Relaxed structures: In0.25Al0.75As0.375P0.625/Zn0.25Cd0.625Mg0.125S on GaAs(110)

Each layer is strained to the substrate's lattice, and an alloy is one quasirandom cell.

Bulk Zn0.25Cd0.625Mg0.125S, strained in its (110) plane (10 Cd, 2 Mg, 16 S and 4 Zn atoms), relaxed in r2SCAN+rVV10:
32
Lattice="7.9917 0 0 0 11.302 0 0 0 8.1661" pbc="T T T"
S 1.945 10.092 1.041
Mg 4.04 0.054 1.071
Zn 7.965 0.054 1.08
S 1.996 4.141 1.149
S 5.99 4.052 1.071
Cd 4.028 5.622 1.073
Cd 7.953 5.613 1.076
S 6.062 9.961 1.162
S 7.989 1.493 2.947
S 3.994 1.551 2.994
Zn 1.98 2.778 3.033
Zn 6.007 2.778 3.025
S 4.121 7.182 3.047
Cd 1.991 8.543 3.033
Zn 6.017 8.545 3.039
S 7.879 7.158 3.056
Cd 4.032 0.086 5.039
S 6.002 4.011 5.021
S 1.993 4.085 4.976
Cd 4.027 5.608 5.032
Cd 7.964 5.606 5.041
S 5.995 9.811 4.988
Cd 7.954 0.092 5.058
S 1.996 9.931 5.118
Mg 5.995 2.793 7.147
S 3.997 7.016 7.142
S 7.988 6.999 7.146
S 4.061 1.367 7.204
Cd 1.975 2.784 7.17
Cd 1.985 8.542 7.209
Cd 6.004 8.56 7.195
S 7.909 1.32 7.273

A superlattice of the two layers (24 Al, 12 As, 20 Cd, 8 In, 4 Mg, 20 P, 32 S and 8 Zn atoms), relaxed in r2SCAN:
128
Lattice="7.9917 0 0 0 11.302 0 0 0 32.2752" pbc="T T T"
Al 0.004 0.034 1.039
As 5.982 4.073 0.999
As 2.002 4.288 0.97
P 2.01 10.115 1.042
Al 3.999 0.071 1.12
In 7.911 5.737 1.149
In 4.07 5.758 1.111
As 5.988 9.955 1.13
P 4.077 1.417 3.098
As 7.907 1.419 3.057
Al 5.946 2.87 3.101
In 1.998 8.671 3.115
In 2.034 2.921 3.155
P 4.08 7.223 3.165
P 7.904 7.222 3.187
Al 5.99 8.615 3.184
Al 7.968 0.045 5.07
Al 4.02 0.112 5.086
As 5.978 4.376 5.072
Al 0.017 5.815 5.101
Al 3.975 5.833 5.088
P 5.979 10.031 5.095
P 2.009 4.484 5.172
P 2.012 10.132 5.173
P 0.004 7.334 6.936
P 3.99 7.335 6.931
As 0.002 1.53 7.006
P 3.988 1.522 7.013
Al 2.042 2.93 6.981
Al 5.944 2.875 7.016
Al 5.988 8.626 6.993
Al 2.003 8.676 7.026
P 2.014 10.088 8.946
Al 0.018 0.084 8.994
Al 3.98 0.151 8.993
As 2.006 4.297 8.979
In 4.029 5.878 9.006
In 7.947 5.851 9.001
As 5.973 4.183 9.053
As 5.978 9.979 9.051
P 4.07 1.407 11.027
As 7.909 1.409 11.05
Al 5.942 2.859 11.099
P 4.077 7.225 11.141
P 7.904 7.228 11.125
Al 5.985 8.622 11.14
In 2 8.675 11.065
In 2.034 2.922 11.174
Al 4.02 0.132 13.025
Al 0.01 5.829 13.029
Al 7.962 0.048 13.059
As 5.981 4.386 13.062
Al 3.978 5.848 13.058
P 5.973 10.025 13.079
P 2.012 10.135 13.135
P 2.001 4.5 13.189
P 3.986 1.555 14.903
P 0.002 7.291 14.883
P 3.989 7.311 14.92
Al 1.987 8.609 14.934
As 7.984 1.52 14.985
Al 2.035 2.897 14.971
Al 5.943 2.854 14.986
Al 6 8.582 14.961
Cd 7.979 5.642 16.771
Cd 4.004 5.665 16.81
S 1.94 9.909 16.849
Zn 7.97 0.006 16.868
S 6.051 9.82 16.945
Mg 4.013 11.285 16.861
S 2.006 4.047 16.972
S 5.981 4.028 16.966
S 0 1.355 18.82
S 3.998 1.408 18.842
Zn 1.984 2.646 18.87
Zn 6.01 2.648 18.882
S 4.126 7.033 18.948
S 7.875 6.999 18.924
Cd 1.99 8.373 18.891
Zn 6.018 8.394 18.88
S 1.997 3.943 20.815
S 6.001 9.685 20.815
S 6.006 3.85 20.898
Cd 4.038 5.454 20.917
Cd 7.961 5.459 20.914
Cd 4.037 11.261 20.908
Cd 7.961 11.263 20.933
S 2.002 9.798 20.955
Cd 1.987 2.641 23.011
Mg 6.004 2.643 23.031
S -0.001 6.859 23.016
S 4.003 6.88 23.013
Cd 6.009 8.426 23.026
S 4.07 1.217 23.087
S 7.919 1.179 23.146
Cd 1.989 8.407 23.053
S 5.994 3.918 25.103
S 2.003 4.005 25.15
Cd 4.034 5.493 25.117
Cd 7.96 5.486 25.13
S 1.944 9.934 25.074
Mg 4.027 11.209 25.127
Zn 7.965 11.201 25.109
S 6.054 9.814 25.172
S 0.003 1.355 26.967
Zn 1.989 2.644 27.029
Zn 6.008 2.64 27.05
S 3.997 1.399 27.06
S 4.128 7.03 27.105
S 7.875 7.005 27.131
Cd 1.994 8.386 27.074
Zn 6.018 8.406 27.06
S 1.993 3.941 28.967
S 5.995 9.704 28.985
S 6.006 3.856 29.055
Cd 4.027 5.458 29.106
Cd 4.017 11.243 29.13
Cd 7.977 11.235 29.064
Cd 7.969 5.472 29.156
S 2.003 9.778 29.159
Mg 5.997 2.647 31.168
Cd 1.995 2.74 31.212
S 3.997 6.956 31.157
S 7.991 6.963 31.204
Cd 5.988 8.535 31.245
S 7.942 1.188 31.311
S 4.049 1.203 31.373
Cd 2.006 8.536 31.372
